Relaxed surfaces of Ba2Sn3O8 (C2/m)

Miller indices refer to the conventional cell with roughly a = 12.7 Å, b = 6.6 Å, c = 5.6 Å, beta = 110.0°. A slab's termination, or an adsorbate's site, needn't be the most stable one. Unless it was free, the lattice is the bulk crystal's, which may come from another functional.

A (100) slab (4 Ba, 16 O and 6 Sn atoms), relaxed in r2SCAN:
26
Lattice="5.4753 0 0 0 6.4898 0 0 0 26.9016" pbc="T T F"
Ba 3.247 0 8.159
O 0.029 0 9.202
O 5.145 3.245 9.417
O 2.357 1.795 9.455
O 2.357 4.694 9.455
Sn 0.591 1.585 10.459
Sn 3.348 3.245 10.52
Sn 0.591 4.904 10.459
O 4.379 1.828 11.607
O 1.524 3.245 11.574
O 4.379 4.662 11.607
O 1.149 0 11.657
Ba 3.314 0 13.066
Ba 0.001 3.245 13.836
O 2.166 3.245 15.245
O 1.791 0 15.327
O 4.412 1.417 15.295
O 4.412 5.073 15.295
Sn 5.442 0 16.381
Sn 2.724 1.659 16.443
Sn 2.724 4.83 16.443
O 0.958 1.449 17.446
O 0.958 5.04 17.446
O 3.646 0 17.485
O 3.286 3.245 17.699
Ba 0.068 3.245 18.743

A (31-1) slab (8 Ba, 32 O and 12 Sn atoms), relaxed in r2SCAN:
52
Lattice="7.5311 0 0 0.386 8.4822 0 0 0 28.2733" pbc="T T F"
O 0.439 5.858 8.022
O 4.774 5.182 8.193
O 4.845 8.056 8.375
Sn 6.244 6.506 8.685
Ba 1.098 3.721 9.113
Ba 2.312 7.412 9.074
Sn 5.31 1.005 9.47
O 7.223 8.162 9.536
O 3.57 2.328 9.62
O 6.249 2.754 9.561
Sn 4.693 4.163 9.927
O 2.978 5.258 10.423
O 6.194 5.448 10.474
O 1.888 0.239 11.368
O 4.934 0.797 11.419
Sn 3.179 1.785 11.732
O 1.716 3.21 11.816
O 4.4 3.558 12.023
Ba 6.28 7.119 12.437
Ba 6.893 2.502 12.525
Sn 2.8 4.875 12.451
O 1.155 6.09 12.923
O 3.816 6.568 13.045
Sn 2.279 7.919 13.272
O 3.166 1.001 13.631
O 0.155 0.406 13.806
O 2.642 4.432 14.468
O 7.161 3.837 14.642
Sn 0.903 5.401 15.002
O 6.898 6.752 15.228
O 2.027 7.23 15.35
Ba 3.434 2.336 15.748
Ba 4.433 6.202 15.837
Sn 7.913 8.446 15.823
O 5.927 1.28 16.25
O 1.08 1.628 16.457
Sn 7.148 3.053 16.541
O 5.393 4.041 16.854
O 0.908 4.6 16.905
O 4.519 7.872 17.8
O 7.735 8.063 17.85
Sn 5.634 0.676 18.346
O 4.078 2.084 18.712
O 6.757 2.51 18.653
O 3.49 5.158 18.738
Sn 5.017 3.833 18.804
Ba 1.698 1.117 19.16
Ba 0.87 5.908 19.199
Sn 4.469 6.815 19.588
O 5.868 5.264 19.898
O 5.939 8.138 20.081
O 2.743 7.462 20.251

A (110) slab (4 Ba, 16 O and 6 Sn atoms), relaxed in r2SCAN:
26
Lattice="5.4753 0 0 -2.1601 6.7622 0 0 0 26.0095" pbc="T T F"
O 1.143 3.909 8.284
O 4.372 0.117 8.359
Ba 3.437 2.772 8.401
Sn 0.705 5.675 8.949
O -1.177 5.037 9.445
O 1.89 0.823 9.595
Sn -2.12 6.751 10.095
O 4.451 1.638 10.765
O 1.572 5.791 10.859
Sn 2.767 0.805 11.633
Ba -0.046 3.772 11.805
O -1.117 6.486 11.886
O 2.175 2.612 12.401
O 3.3 0.502 13.608
O -1.043 3.39 14.124
Ba 3.362 6.104 14.204
Sn 2.709 2.309 14.377
O 1.025 1.476 15.244
O 1.743 4.085 15.151
Sn -0.04 3.125 15.914
O 3.585 2.292 16.415
O -0.984 4.839 16.565
Sn 2.61 4.201 17.06
Ba 2.038 0.342 17.608
O 1.103 2.997 17.651
O 2.172 5.967 17.726

A (22-1) slab (8 Ba, 32 O and 12 Sn atoms), relaxed in r2SCAN:
52
Lattice="7.0988 0 0 -0.8001 11.0616 0 0 0 25.3121" pbc="T T F"
O 3.304 3.329 7.907
O 5.767 6.571 7.921
Ba 1.292 6.781 7.978
O 1.956 0.679 8.147
O 4.853 10.098 8.647
Sn 1.731 2.653 8.746
Sn -0.42 10.848 8.934
Sn 5.215 8.093 8.993
O 0.077 8.865 8.992
Ba 5.289 4.265 9.083
O 1.015 4.557 9.244
O 6.904 1.842 9.262
O 3.174 7.879 9.351
Ba 2.908 10.981 10.235
O 2.101 2.489 10.802
O 3.519 5.227 10.859
O 5.306 7.501 10.936
O 0.114 10.995 10.865
Sn 1.637 4.505 11.263
Sn 3.329 7.231 11.309
Sn 0.164 1.722 11.468
O -0.226 3.711 11.593
O 1.368 6.515 11.822
O 5.357 1.077 11.858
O 2.836 9.072 12.043
Ba 0.012 8.814 12.196
Ba 4.987 4.601 13.116
O 2.162 4.343 13.269
O 0.441 1.276 13.454
O 3.63 6.9 13.49
O 5.224 9.704 13.719
Sn 5.635 0.631 13.844
Sn 1.67 6.184 14.003
Sn 3.361 8.91 14.049
O 4.884 2.42 14.447
O -0.308 5.914 14.376
O 1.479 8.188 14.453
O 2.897 10.926 14.51
Ba 2.09 2.434 15.078
O 5.993 0.511 16.05
O 1.824 5.536 15.961
O 3.983 8.858 16.069
Ba -0.291 9.15 16.23
O 4.922 4.55 16.32
Sn -0.217 5.322 16.319
Sn 5.419 2.567 16.378
Sn 3.267 10.761 16.566
O 0.145 3.317 16.665
O 3.842 1.675 17.166
Ba 3.706 6.634 17.334
O 6.33 6.844 17.391
O 1.694 10.086 17.406
